Relaxed structures from a DFT study of an O vacancy near the interface of HfO2/SiO2 on Si(110)

They can include metastable forms and reference structures, such as a clean host or a free molecule. Learned potentials proposed many of the starting structures, and made any amorphous part.

A reaction's end (H6Hf34O129Si122), relaxed in r2SCAN:
291
Lattice="10.8885 0 0 0 11.549 0 -0.6497 0.8591 35.8661" pbc="T T T"
Si 2.395 5.863 0.163
Si 2.537 9.878 0.245
Si 6.753 3.976 0.339
Si 8.013 6.015 0.265
Si 1.174 7.921 0.309
Si 6.705 7.992 0.256
Si 7.9 10.052 0.342
Si 6.493 0.391 0.524
Si 8.097 2.065 0.514
Si 2.581 2.151 0.466
Si 1.098 3.954 0.531
Si 1.228 0.242 0.562
Si 3.92 5.982 2.077
Si 5.298 7.929 2.179
Si 3.877 9.822 2.225
Si 5.349 4.089 2.269
Si 9.328 5.999 2.266
Si 10.719 7.934 2.277
Si 9.326 9.872 2.272
Si 5.174 0.226 2.401
Si 9.43 2.118 2.417
Si 3.926 2.201 2.375
Si 10.688 4.075 2.44
Si 10.763 0.191 2.459
Si 2.587 6.011 4.114
Si 6.633 0.209 4.243
Si 6.655 4.095 4.226
Si 8.002 6.021 4.207
Si 1.183 7.916 4.207
Si 6.611 7.919 4.158
Si 2.561 9.82 4.206
Si 7.99 9.833 4.214
Si 1.239 0.211 4.323
Si 7.98 2.142 4.259
Si 2.538 2.183 4.271
Si 1.2 4.114 4.301
Si 5.282 4.091 6.139
Si 3.912 6.009 6.096
Si 9.35 6.019 6.142
Si 5.276 7.924 6.095
Si 3.927 9.844 6.14
Si 5.276 0.228 6.153
Si 10.718 0.223 6.191
Si 3.928 2.164 6.163
Si 9.36 2.158 6.183
Si 10.714 4.098 6.214
Si 10.734 7.924 6.151
Si 9.353 9.842 6.152
Si 6.603 7.93 8.028
Si 1.215 0.228 8.08
Si 6.626 0.238 8.074
Si 2.569 2.162 8.085
Si 7.999 2.162 8.115
Si 1.207 4.083 8.129
Si 6.632 4.084 8.072
Si 2.571 5.999 8.067
Si 7.98 6.02 8.052
Si 1.223 7.94 8.063
Si 7.976 9.847 8.078
Si 2.578 9.86 8.088
Si 9.416 6.035 9.911
Si 5.224 7.927 9.939
Si 5.261 0.243 9.99
Si 3.883 2.172 10.04
Si 9.41 2.163 10.024
Si 5.296 4.07 10.015
Si 3.903 5.971 10.035
Si -0.14 7.959 9.971
Si 9.352 9.859 9.997
Si -0.177 11.768 9.955
Si -0.158 4.113 10.058
Si 3.892 9.874 10.069
Si 6.694 7.9 11.74
Si 6.847 4.076 11.811
Si 8.098 6.042 11.808
Si 2.365 2.209 11.883
Si 1.24 7.911 11.878
Si 8.004 9.851 11.943
Si 1.098 11.783 11.895
Si 6.672 11.82 11.857
Si 8.098 2.116 11.976
Si 2.553 5.99 12.007
Si 2.505 9.888 12.034
Si 1.032 4.118 12.108
Si 5.157 0.491 13.605
Si 3.841 2.4 13.618
Si 5.383 4.151 13.551
Si 5.413 8.043 13.647
Si 4.08 6.056 13.83
Si 9.29 6.059 13.821
Si -0.063 7.847 13.789
Si 9.455 9.716 13.838
Si 4.152 9.963 13.756
Si -0.238 11.761 13.827
Si 9.155 1.992 14.128
Si 10.457 4.054 14.108
O 6.481 8.426 14.839
H 5.865 0.686 14.872
H 8.308 6.249 14.928
O 0.898 11.83 15.041
O 3.288 2.835 15.141
O 5.642 3.995 15.22
O 0.895 7.923 15.156
O 3.524 5.527 15.325
O 8.822 9.389 15.347
O 8.13 1.632 15.399
O 4.14 9.758 15.41
O 0.361 4.321 15.555
Si 4.115 4.073 15.868
Si 7.297 9.286 15.925
O 6.933 10.853 16.168
Si 1.189 11.097 16.444
Si 1.113 8.749 16.532
Si 7.532 0.75 16.653
Si 3.607 9.922 16.904
O 2.749 11.297 16.875
Si 0.001 4.343 17.121
O 2.635 8.618 17.12
O 7.127 8.475 17.299
O 9.502 5.153 17.398
O 6.34 1.468 17.519
O 4.05 3.937 17.454
O -0.21 2.822 17.617
H 9.451 10.002 17.557
O 0.148 8.159 17.679
O 0.394 11.811 17.66
O 8.686 0.52 17.751
H 8.975 9.538 17.9
O 1.141 5.08 18.007
O 4.625 9.981 18.162
Si 0.494 1.667 18.475
O 7.125 5.85 18.586
Si 8.716 5.705 18.677
O 1.963 2.105 19.02
O 9.066 7.314 19.001
Si 6.473 1.78 19.119
Hf 6.868 7.884 19.146
Si -0.334 8.01 19.199
O 7.33 3.111 19.355
Hf 3.646 3.68 19.361
Hf 9.098 11.169 19.466
Si 1.258 5.467 19.602
O 4.797 7.884 19.633
Si 4.25 9.462 19.676
O 4.985 2.057 19.792
O 7.696 9.594 19.836
O -0.245 1.183 19.867
O 2.835 5.542 19.882
O 0.585 6.911 19.937
O 7.182 0.558 19.97
O 10.398 9.411 20.003
O 9.018 4.988 20.099
O 2.738 9.777 20.104
O 0.569 4.275 20.448
O 5.043 4.767 20.447
Hf 7.014 4.522 20.71
O 5.196 10.054 20.843
O 6.726 6.691 20.976
Hf 1.596 1.474 21.119
O 2.985 2.962 21.157
Hf 4.494 6.612 21.399
O 9.015 11.252 21.504
Hf 6.904 10.729 21.615
O 3.177 12.024 21.821
Hf 10.107 4.61 21.92
Hf 4.581 2.091 22.001
O 3.096 7.939 21.994
O 0.735 11.194 22.005
O 6.379 3.059 22.06
O 9.558 7.406 22.063
Hf 2.502 9.985 22.123
Hf 9.993 9.396 22.198
O 8.087 4.993 22.523
O 7.806 9.165 22.571
O 5.669 12 22.63
O 9.434 2.838 22.687
O 3.422 5.55 22.785
Hf 7.749 7.093 22.791
O 1.001 2.182 22.867
O 0.955 8.759 22.92
O 0.545 5.521 22.952
O 5.617 7.372 23.077
Hf 10.138 0.85 23.23
Hf 1.791 6.962 23.433
O 3.75 2.878 23.741
Hf 7.575 2.886 23.742
O 3.79 9.993 23.752
O 8.233 0.942 23.897
O 9.783 10.46 23.869
O 5.982 4.67 24.439
Hf 4.016 4.819 24.534
Hf 4.894 8.466 24.6
O 6.303 10.105 24.599
Hf 4.975 11.651 24.573
O 8.345 6.73 24.741
O 6.044 1.862 24.786
Hf 1.906 2.279 24.759
O 3.339 7.106 24.815
O 0.187 1.109 25.014
O 3.136 0.746 25.262
O 2.074 4.267 25.274
O 0.682 6.792 25.342
Hf 8.291 10.53 25.392
O 7.962 3.503 25.636
Hf 7.16 5.435 25.999
O 5.868 7.065 25.985
O 9.754 9.229 26.01
Hf 9.804 7.344 26.109
O 8.865 12.014 26.493
O 3.886 5.407 26.645
O 4.526 9.225 26.584
O 5.291 11.796 26.633
Hf 6.446 2.334 26.73
Hf 1.74 5.667 26.801
O 1.595 2.028 26.888
O 7.379 9.786 27.043
Hf -0.11 12.046 27.051
O 4.397 2.553 27.172
O 8.584 6.136 27.319
Hf 3.26 0.777 27.408
O 6.227 4.272 27.385
Hf 4.463 7.327 27.449
O 1.741 10.822 27.378
O 0.138 4.645 27.561
O 2.453 7.543 27.596
Hf 5.749 10.184 27.907
O -0.108 7.388 27.971
Hf 1.121 9.03 28.257
Hf 4.395 4.167 28.408
O -0.431 1.735 28.491
O 6.798 1.68 28.531
O 2.455 4.542 28.469
O -0.506 10.434 28.475
Hf 1.034 3.027 28.701
O 5.363 8.487 28.933
Hf 9.771 5.661 28.966
O 4.899 6.046 29.021
O 4.307 11.421 29.008
O 2.634 1.814 29.258
O 8.016 11.298 29.608
O 8.252 4.613 29.72
Si 9.472 10.621 29.813
Si 7.3 1.162 29.962
O 0.194 4.333 30.128
O 1.724 8.963 30.074
O 4.677 3.28 30.305
O 9.125 9.153 30.289
Hf 4.105 1.123 30.582
O 8.342 2.182 30.633
O 9.747 6.739 30.633
Hf 5.346 7.201 30.631
O 6.031 0.903 30.922
O -0.523 11.446 30.874
Si 8.167 3.735 31.067
O 7.213 7.483 31.065
Si 8.769 7.881 31.193
O 3.983 8.39 31.366
Si 2.389 8.475 31.486
O 0.413 2.291 31.613
Si 0.047 3.881 31.695
Si 5.181 4.033 31.703
O 4.804 5.578 31.702
O 6.78 3.895 31.873
O 1.792 7.021 31.886
Si -0.246 0.878 32.111
O 9.386 4.076 32.107
O 3.274 11.759 32.108
O 1.098 4.639 32.661
O 9.01 8.347 32.727
O 1.987 9.487 32.671
O 4.416 3.091 32.808
O 9.27 1.12 32.927
Si 2.262 11.013 33.127
O 0.835 11.762 33.095
Si 1.284 6.184 33.161
O -0.183 6.622 33.652
Si 9.584 7.69 34.064
Si 4.347 3.063 34.437
Si 8.96 1.169 34.502
O 2.27 6.407 34.455
O 2.737 10.951 34.69
O 8.134 2.509 34.915
O 2.803 3.078 34.921
O 5.108 4.416 34.938
O 8.416 6.907 34.865
H 5.15 8.83 34.933
O 8.185 11.346 34.907
O 5.028 1.697 35.001
O -0.629 8.845 34.98
O -0.509 1.286 35.23
H -0.5 4.635 35.262

A reaction's end (H6Hf34O129Si122), relaxed in r2SCAN:
291
Lattice="10.8885 0 0 0 11.549 0 -0.6497 0.8591 35.8661" pbc="T T T"
Si 2.402 5.863 0.148
Si 6.715 7.981 0.247
Si 2.546 9.874 0.237
Si 6.762 3.967 0.338
Si 8.022 6.003 0.273
Si 1.179 7.92 0.304
Si 7.906 10.045 0.324
Si 1.231 0.237 0.543
Si 6.498 0.386 0.506
Si 2.584 2.147 0.459
Si 8.107 2.055 0.496
Si 1.106 3.954 0.522
Si 3.929 5.973 2.066
Si 5.309 7.918 2.171
Si 3.889 9.812 2.214
Si 5.359 4.078 2.267
Si 9.338 5.989 2.27
Si 10.728 7.925 2.272
Si 9.332 9.862 2.258
Si 5.185 0.217 2.389
Si 10.77 0.179 2.441
Si 9.44 2.108 2.401
Si 3.934 2.191 2.366
Si 10.698 4.066 2.434
Si 2.599 5.997 4.102
Si 6.646 0.198 4.232
Si 7.993 2.13 4.248
Si 6.666 4.082 4.223
Si 8.013 6.008 4.209
Si 1.196 7.903 4.196
Si 6.622 7.905 4.152
Si 2.575 9.807 4.194
Si 8 9.82 4.204
Si 1.252 0.197 4.299
Si 2.549 2.17 4.261
Si 1.212 4.101 4.295
Si 5.289 0.214 6.142
Si 5.295 4.075 6.135
Si 3.923 5.992 6.086
Si 9.367 6.002 6.14
Si 5.289 7.906 6.09
Si 10.75 7.908 6.138
Si 3.943 9.829 6.125
Si 9.368 9.825 6.14
Si 10.732 0.207 6.162
Si 9.376 2.143 6.172
Si 3.941 2.15 6.153
Si 10.731 4.082 6.212
Si 1.235 0.209 8.04
Si 7.998 6 8.049
Si 1.243 7.919 8.045
Si 6.619 7.907 8.023
Si 6.644 0.223 8.061
Si 2.585 2.148 8.076
Si 8.015 2.148 8.106
Si 1.219 4.067 8.135
Si 6.647 4.066 8.068
Si 2.591 5.977 8.061
Si 2.597 9.841 8.07
Si 7.986 9.827 8.065
Si 9.422 6.015 9.917
Si -0.13 7.939 9.942
Si 5.252 7.899 9.942
Si -0.178 11.748 9.889
Si 9.422 2.147 10.019
Si 3.906 2.155 10.028
Si 5.332 4.044 10.025
Si 3.929 5.944 10.029
Si 9.359 9.835 9.984
Si 3.927 9.85 10.04
Si 5.287 11.775 9.981
Si -0.144 4.096 10.073
Si 6.88 4.037 11.842
Si 8.116 6.018 11.829
Si 1.27 7.898 11.826
Si 6.697 7.877 11.771
Si 1.13 11.755 11.785
Si 2.377 2.193 11.859
Si 8.014 9.826 11.939
Si 6.695 11.801 11.855
Si 8.15 2.074 12.002
Si 2.569 5.969 11.992
Si 2.542 9.873 11.99
Si 1.046 4.099 12.134
Si 5.183 0.482 13.602
Si 3.844 2.374 13.601
Si 5.384 4.13 13.56
Si -0.049 7.826 13.716
Si 5.413 8.037 13.69
Si -0.163 11.676 13.72
Si 4.082 6.039 13.822
Si 9.327 6.02 13.839
Si 9.456 9.677 13.84
Si 4.147 9.966 13.754
Si 9.246 1.92 14.161
Si 10.485 4.008 14.177
O 1.196 11.586 14.747
H 5.885 0.724 14.864
H 8.35 6.268 14.936
O 6.462 8.399 14.898
O 1.008 7.976 15.043
O 3.27 2.792 15.127
O 5.61 3.973 15.23
O 3.484 5.495 15.296
O 8.238 1.55 15.427
O 8.84 9.354 15.351
O 3.991 9.838 15.414
O 0.304 4.238 15.672
Si 4.077 4.046 15.868
Si 7.32 9.27 15.958
O 6.913 10.836 16.097
Si 1.298 11.494 16.32
Si 1.125 8.472 16.54
H 0.603 10.055 16.512
Si 7.619 0.65 16.672
Si 3.587 9.951 16.945
O 2.702 11.319 17.032
O 0.424 0.999 17.067
Si -0.09 4.485 17.222
O 2.578 8.672 17.156
O 7.121 8.52 17.349
O 3.993 3.936 17.447
O 9.455 5.383 17.371
O 6.469 1.423 17.537
O 0.082 7.937 17.56
O 8.787 11.792 17.693
O 10.413 3.119 17.989
O 1.127 5.209 18.005
O 4.612 9.996 18.174
H 9.627 9.503 18.269
Si 0.417 1.871 18.443
O 7.063 5.879 18.607
Si 8.662 5.79 18.706
O 1.885 2.274 18.999
Si 6.481 1.77 19.142
O 8.965 7.378 19.086
Si 10.386 8.246 19.104
Hf 6.829 7.91 19.189
O 7.319 3.113 19.372
Hf 3.567 3.772 19.375
Hf 9.112 10.982 19.482
Si 1.211 5.683 19.598
O 4.75 7.92 19.646
O -0.141 0.96 19.677
O 4.962 2.082 19.746
Si 4.252 9.507 19.723
O 0.514 7.115 19.826
O 2.807 5.674 19.876
O 7.179 0.542 19.989
O 7.672 9.559 19.968
O 8.962 5.024 20.096
O 2.738 9.836 20.111
O 10.49 9.416 20.265
O 0.535 4.519 20.489
O 4.993 4.79 20.456
Hf 6.977 4.541 20.701
O 5.221 10.079 20.869
O 6.67 6.718 21.004
Hf 1.592 1.434 21.08
O 2.947 2.973 21.13
Hf 4.449 6.64 21.398
O 9.03 11.226 21.539
Hf 6.931 10.771 21.685
O 3.176 12.026 21.771
Hf 4.568 2.108 21.945
O 6.352 3.071 22.05
Hf 10.067 4.799 21.956
O 3.044 7.962 22.003
O 0.739 11.224 22.041
Hf 2.454 9.996 22.143
O 9.533 7.301 22.159
Hf 9.974 9.355 22.307
O 7.994 5.008 22.529
O 5.628 12.037 22.623
O 9.45 2.958 22.709
O 7.833 9.163 22.685
O 1.002 2.173 22.809
O 3.417 5.574 22.802
Hf 7.681 7.08 22.848
O 0.936 8.776 23.025
O 0.568 5.527 23.052
O 5.571 7.409 23.098
Hf 10.112 0.896 23.197
Hf 1.79 6.984 23.487
O 3.747 2.884 23.711
Hf 7.569 2.945 23.726
O 8.175 0.983 23.774
O 3.742 10.021 23.759
O 9.813 10.547 23.926
O 5.979 4.675 24.459
Hf 4.015 4.809 24.526
Hf 4.859 8.51 24.615
O 6.252 10.155 24.578
Hf 4.918 11.71 24.552
Hf 1.867 2.314 24.717
O 6.044 1.872 24.811
O 8.332 6.641 24.768
O 3.332 7.12 24.86
O 0.133 1.215 24.997
O 3.075 0.784 25.235
O 2.08 4.283 25.271
O 0.682 6.815 25.392
Hf 8.238 10.54 25.359
O 7.95 3.503 25.651
O 9.605 9.157 25.945
Hf 7.134 5.422 26.043
O 5.873 7.088 25.995
Hf 9.773 7.298 26.133
O 8.835 12.047 26.428
O 3.908 5.4 26.648
O 4.492 9.234 26.586
O 5.192 11.79 26.61
Hf 6.458 2.307 26.741
Hf 1.757 5.675 26.799
O 1.572 2.063 26.874
Hf -0.15 12.095 27.016
O 7.336 9.884 27.053
O 4.4 2.551 27.197
O 1.703 10.843 27.349
Hf 3.214 0.799 27.39
O 6.251 4.224 27.442
O 8.551 6.131 27.366
Hf 4.455 7.341 27.442
O 0.13 4.699 27.568
O 2.433 7.542 27.615
Hf 5.696 10.23 27.908
O -0.167 7.449 28.011
Hf 1.107 9.046 28.258
Hf 4.393 4.175 28.409
O 10.355 10.469 28.435
O 6.788 1.482 28.492
O -0.473 1.779 28.456
O 2.45 4.553 28.472
Hf 1.018 3.048 28.682
O 5.335 8.512 28.922
Hf 9.763 5.681 28.993
O 4.917 6.059 29.01
O 4.246 11.434 29.008
O 2.598 1.837 29.26
O 8.246 4.62 29.737
O 8.033 11.231 29.744
Si 9.527 10.628 29.828
Si 7.287 1.104 29.972
O 0.183 4.329 30.133
O 1.74 8.993 30.068
O 4.68 3.287 30.304
O 9.328 9.143 30.339
Hf 4.077 1.138 30.572
O 8.31 2.173 30.593
Hf 5.37 7.229 30.605
O 9.744 6.706 30.696
O -0.439 11.492 30.837
O 6 0.894 30.92
O 7.239 7.585 30.988
Si 8.161 3.717 31.065
Si 8.803 7.901 31.202
O 3.996 8.394 31.363
Si 2.402 8.486 31.473
O 0.447 2.303 31.651
Si 0.048 3.883 31.701
Si 5.191 4.043 31.697
O 4.853 5.597 31.689
O 6.784 3.87 31.889
O 1.8 7.032 31.87
Si -0.214 0.884 32.111
O 9.382 4.038 32.111
O 3.267 11.775 32.112
O 1.091 4.658 32.662
O 2.002 9.486 32.672
O 4.407 3.118 32.805
O 8.964 8.343 32.757
O 9.28 1.1 32.905
Si 1.29 6.202 33.147
Si 2.271 11.011 33.128
O 0.838 11.75 33.117
O -0.169 6.651 33.653
Si 9.581 7.693 34.075
Si 4.347 3.071 34.429
O 2.28 6.416 34.443
Si 8.965 1.161 34.478
O 2.755 10.944 34.691
O 8.135 2.499 34.895
O 2.805 3.079 34.917
O 5.107 4.42 34.945
O 8.441 6.883 34.89
H 5.156 8.81 34.928
O 8.191 11.338 34.892
O 5.03 1.703 34.99
O 10.25 8.853 34.992
O -0.511 1.288 35.219
H -0.497 4.632 35.256

A reaction's end (H6Hf34O129Si122), relaxed in r2SCAN:
291
Lattice="10.8885 0 0 0 11.549 0 -0.6497 0.8591 35.8661" pbc="T T T"
Si 2.391 5.854 0.165
Si 6.698 7.977 0.248
Si 2.537 9.868 0.246
Si 6.749 3.963 0.332
Si 8.01 6.002 0.258
Si 1.173 7.913 0.313
Si 7.894 10.036 0.333
Si 6.488 0.376 0.519
Si 8.091 2.05 0.505
Si 2.575 2.139 0.456
Si 1.093 3.943 0.524
Si 1.222 0.23 0.553
Si 3.914 5.968 2.076
Si 5.292 7.914 2.173
Si 3.873 9.808 2.223
Si 5.344 4.075 2.262
Si 9.322 5.985 2.26
Si 10.712 7.92 2.277
Si 9.317 9.857 2.264
Si 5.168 0.213 2.396
Si 10.753 0.176 2.445
Si 9.422 2.103 2.409
Si 3.919 2.187 2.366
Si 10.681 4.06 2.433
Si 2.577 5.995 4.11
Si 6.624 0.194 4.24
Si 6.646 4.081 4.22
Si 7.993 6.005 4.199
Si 1.174 7.901 4.206
Si 6.601 7.902 4.152
Si 2.552 9.804 4.2
Si 7.979 9.817 4.206
Si 1.231 0.196 4.304
Si 7.97 2.127 4.253
Si 2.529 2.168 4.26
Si 1.19 4.098 4.295
Si 5.264 0.211 6.149
Si 5.272 4.076 6.132
Si 3.897 5.992 6.094
Si 9.34 6.002 6.134
Si 5.264 7.905 6.088
Si 10.723 7.908 6.149
Si 3.917 9.826 6.133
Si 9.341 9.825 6.143
Si 10.706 0.207 6.164
Si 3.918 2.149 6.154
Si 9.348 2.142 6.177
Si 10.703 4.081 6.208
Si 1.206 0.21 8.042
Si 7.971 6.003 8.044
Si 6.59 7.909 8.022
Si 6.611 0.221 8.073
Si 2.555 2.148 8.072
Si 7.984 2.145 8.11
Si 1.189 4.064 8.127
Si 6.62 4.069 8.063
Si 2.555 5.98 8.066
Si 1.207 7.922 8.065
Si 2.565 9.84 8.078
Si 7.959 9.828 8.067
Si 9.403 6.017 9.906
Si 5.216 7.906 9.936
Si 10.69 11.746 9.896
Si 9.385 2.136 10.026
Si 3.867 2.161 10.028
Si 5.286 4.053 10.007
Si 3.888 5.953 10.034
Si -0.153 7.943 9.978
Si 9.331 9.841 9.985
Si 5.238 11.778 9.985
Si -0.181 4.089 10.057
Si 3.884 9.851 10.054
Si 6.686 7.887 11.74
Si 6.834 4.053 11.807
Si 8.085 6.023 11.803
Si 1.104 11.753 11.8
Si 2.344 2.193 11.863
Si 1.23 7.9 11.889
Si 7.972 9.854 11.927
Si 6.612 11.801 11.877
Si 8.069 2.081 11.986
Si 2.531 5.97 12.006
Si 2.519 9.866 12.023
Si 1.009 4.098 12.108
Si 5.355 4.11 13.535
Si 3.799 2.366 13.617
Si 5.112 0.459 13.659
Si 5.419 8.004 13.659
Si -0.208 11.747 13.72
Si 4.07 6.028 13.818
Si 9.275 6.048 13.816
Si -0.105 7.865 13.785
Si 9.425 9.733 13.809
Si 4.127 9.904 13.804
Si 9.17 1.941 14.122
Si 10.427 4.032 14.111
O 1.066 11.835 14.793
H 5.852 0.796 14.877
H 8.281 6.231 14.911
O 6.474 8.324 14.882
O 3.258 2.826 15.141
O 5.626 3.96 15.204
O 0.792 8.039 15.185
O 3.521 5.513 15.32
O 8.799 9.423 15.323
O 8.209 1.502 15.422
O 3.99 9.556 15.432
O 0.307 4.297 15.573
Si 4.105 4.056 15.861
Si 7.294 9.245 15.921
O 6.807 10.791 16.079
Si 1.233 11.293 16.299
Si 0.921 8.965 16.512
Si 7.564 0.586 16.626
O 2.793 11.348 16.786
Si 3.496 9.888 16.918
Si -0.066 4.488 17.123
O 2.378 8.735 17.24
O 0.47 0.728 17.306
O 7.169 8.503 17.333
O 9.489 5.393 17.354
O 6.469 1.396 17.529
O 4.065 3.929 17.45
O -0.201 8.529 17.593
O 8.721 11.643 17.654
O 10.444 3.071 17.799
O 1.135 5.207 17.936
O 4.523 9.926 18.171
Si 0.434 1.883 18.416
O 7.099 5.892 18.597
Si 8.69 5.767 18.69
O 1.86 2.415 18.989
Si 6.474 1.787 19.111
O 9.032 7.355 19.104
Si 10.475 8.148 19.132
H 2.43 11.973 19.127
Hf 6.877 7.921 19.165
O 7.298 3.14 19.326
Hf 3.619 3.74 19.355
Si 1.285 5.639 19.516
Hf 9.085 11.184 19.526
H 2.302 11.325 19.491
O -0.212 1.149 19.749
O 4.969 2.053 19.748
O 0.676 7.132 19.727
O 4.809 7.853 19.66
Si 4.237 9.408 19.703
O 2.862 5.626 19.823
O 7.695 9.626 19.881
O 7.21 0.599 19.991
O 10.348 9.502 20.015
O 8.993 4.987 20.075
O 2.731 9.634 20.19
O 0.564 4.541 20.441
O 5.029 4.765 20.501
Hf 7.01 4.529 20.711
O 5.205 10.059 20.821
O 6.733 6.698 21
Hf 1.619 1.439 21.064
O 2.983 2.94 21.135
Hf 4.522 6.615 21.439
Hf 6.908 10.723 21.636
O 9.008 11.291 21.564
O 3.187 12.003 21.822
Hf 10.113 4.707 21.925
Hf 4.594 2.09 21.974
O 6.4 3.044 22.049
O 0.734 11.162 21.978
O 9.591 7.376 22.064
O 3.135 7.933 22.089
Hf 10.015 9.404 22.227
Hf 2.508 9.969 22.182
O 8.08 5.003 22.529
O 7.843 9.161 22.584
O 5.675 12.004 22.626
O 9.474 2.888 22.669
O 1.033 2.13 22.827
O 3.437 5.54 22.811
Hf 7.767 7.092 22.807
O 0.56 5.516 23.028
O 0.961 8.747 22.963
O 5.65 7.375 23.11
Hf 10.148 0.875 23.218
Hf 1.817 6.952 23.487
O 3.773 2.866 23.722
Hf 7.605 2.919 23.736
O 3.805 10.002 23.79
O 8.262 0.99 23.908
O 9.805 10.479 23.884
O 6.013 4.668 24.444
Hf 4.045 4.796 24.544
Hf 4.912 8.472 24.624
O 6.325 10.119 24.589
Hf 4.993 11.673 24.577
Hf 1.917 2.273 24.741
O 6.069 1.873 24.792
O 8.375 6.719 24.752
O 3.37 7.098 24.86
O 0.198 1.127 25.009
O 3.148 0.755 25.26
O 2.102 4.256 25.277
O 0.713 6.801 25.383
Hf 8.307 10.535 25.403
O 7.992 3.511 25.642
Hf 7.186 5.434 26.015
O 5.898 7.067 26.002
O 9.757 9.223 26.009
Hf 9.824 7.34 26.133
O 8.88 12.023 26.498
O 4.544 9.221 26.596
O 5.3 11.788 26.632
Hf 6.484 2.329 26.732
O 3.921 5.39 26.655
Hf 1.777 5.654 26.812
O 1.612 2.031 26.886
O 7.39 9.795 27.049
Hf -0.09 12.054 27.05
O 4.427 2.549 27.174
O 8.603 6.133 27.337
Hf 3.276 0.781 27.409
O 6.261 4.259 27.398
O 1.758 10.825 27.376
Hf 4.484 7.32 27.457
O 0.164 4.656 27.573
O 2.47 7.529 27.618
Hf 5.761 10.187 27.92
O -0.109 7.409 28.001
Hf 1.141 9.03 28.265
Hf 4.426 4.157 28.414
O 6.81 1.646 28.53
O -0.414 1.739 28.491
O 2.484 4.533 28.48
O -0.488 10.439 28.47
Hf 1.055 3.027 28.705
O 5.376 8.486 28.94
Hf 9.791 5.662 28.984
O 4.928 6.039 29.025
O 4.317 11.419 29.012
O 2.65 1.812 29.261
O 8.032 11.28 29.627
O 8.27 4.61 29.729
Si 9.497 10.615 29.813
Si 7.313 1.147 29.968
O 0.21 4.324 30.136
O 1.744 8.968 30.082
O 4.7 3.27 30.307
O 9.172 9.141 30.288
Hf 4.118 1.118 30.59
O 8.353 2.175 30.628
Hf 5.365 7.195 30.636
O 9.763 6.727 30.657
O 6.043 0.89 30.928
O -0.497 11.446 30.869
Si 8.181 3.726 31.072
O 7.232 7.492 31.057
Si 8.789 7.881 31.198
O 3.999 8.381 31.372
Si 2.404 8.469 31.492
O 0.429 2.284 31.627
Si 0.061 3.872 31.704
Si 5.197 4.024 31.707
O 4.825 5.57 31.705
O 6.795 3.882 31.881
O 1.803 7.015 31.886
Si -0.234 0.869 32.115
O 9.399 4.062 32.113
O 3.282 11.753 32.113
O 1.108 4.637 32.669
O 9.013 8.352 32.732
O 2.003 9.478 32.68
O 4.421 3.079 32.802
O 9.273 1.102 32.919
Si 2.273 11.005 33.133
O 0.843 11.748 33.1
Si 1.29 6.183 33.163
O -0.178 6.624 33.649
Si 9.585 7.687 34.066
Si 4.343 3.05 34.432
Si 8.956 1.154 34.494
O 2.273 6.407 34.457
O 2.746 10.944 34.697
O 8.129 2.493 34.906
O 2.798 3.065 34.91
O 5.103 4.404 34.932
O 8.417 6.897 34.86
H 5.143 8.813 34.925
O 8.179 11.331 34.898
O 5.022 1.684 34.996
O -0.632 8.839 34.987
O -0.513 1.273 35.219
H -0.504 4.627 35.254
